Relaxed crystal structures

Hf2BBi (P63/mmc), relaxed in r2SCAN:
{"group": "P6_3/mmc", "cell": {"a": 3.523, "c": 14.3}, "sites": [["Hf", "4f", "1/3", "2/3", 0.5855], ["B", "2a", 0, 0, 0], ["Bi", "2c", "1/3", "2/3", 0.25]]}

Hf2NS (P63/mmc), relaxed in r2SCAN:
{"group": "P6_3/mmc", "cell": {"a": 3.349, "c": 11.832}, "sites": [["Hf", "4f", "1/3", "2/3", 0.5977], ["N", "2a", 0, 0, 0], ["S", "2c", "1/3", "2/3", 0.25]]}

Pt2HfAl (P63/mmc), relaxed in r2SCAN:
{"group": "P6_3/mmc", "cell": {"a": 4.256, "c": 8.634}, "sites": [["Pt", "4f", "1/3", "2/3", 0.5875], ["Al", "2a", 0, 0, 0], ["Hf", "2c", "1/3", "2/3", 0.25]]}

Hf3N (P63/mmc), relaxed in r2SCAN:
{"group": "P6_3/mmc", "cell": {"a": 3.202, "c": 15.517}, "sites": [["Hf", "4f", "1/3", "2/3", 0.5838], ["N", "2a", 0, 0, 0], ["Hf", "2c", "1/3", "2/3", 0.25]]}

Hf2AuN (P63/mmc), relaxed in PBEsol:
{"group": "P6_3/mmc", "cell": {"a": 3.219, "c": 13.841}, "sites": [["Hf", "4f", "1/3", "2/3", 0.5894], ["N", "2a", 0, 0, 0], ["Au", "2c", "1/3", "2/3", 0.25]]}

Hf2AuC (P63/mmc), relaxed in PBEsol:
{"group": "P6_3/mmc", "cell": {"a": 3.247, "c": 14.011}, "sites": [["Hf", "4f", "1/3", "2/3", 0.591], ["C", "2a", 0, 0, 0], ["Au", "2c", "1/3", "2/3", 0.25]]}

HfZr3 (P63/mmc), relaxed in r2SCAN:
{"group": "P6_3/mmc", "cell": {"a": 3.213, "c": 20.725}, "sites": [["Zr", "4f", "1/3", "2/3", 0.626], ["Zr", "2a", 0, 0, 0], ["Hf", "2c", "1/3", "2/3", 0.25]]}

Hf3O (P63/mmc), relaxed in r2SCAN:
{"group": "P6_3/mmc", "cell": {"a": 3.212, "c": 15.433}, "sites": [["Hf", "4f", "1/3", "2/3", 0.5891], ["O", "2a", 0, 0, 0], ["Hf", "2c", "1/3", "2/3", 0.25]]}
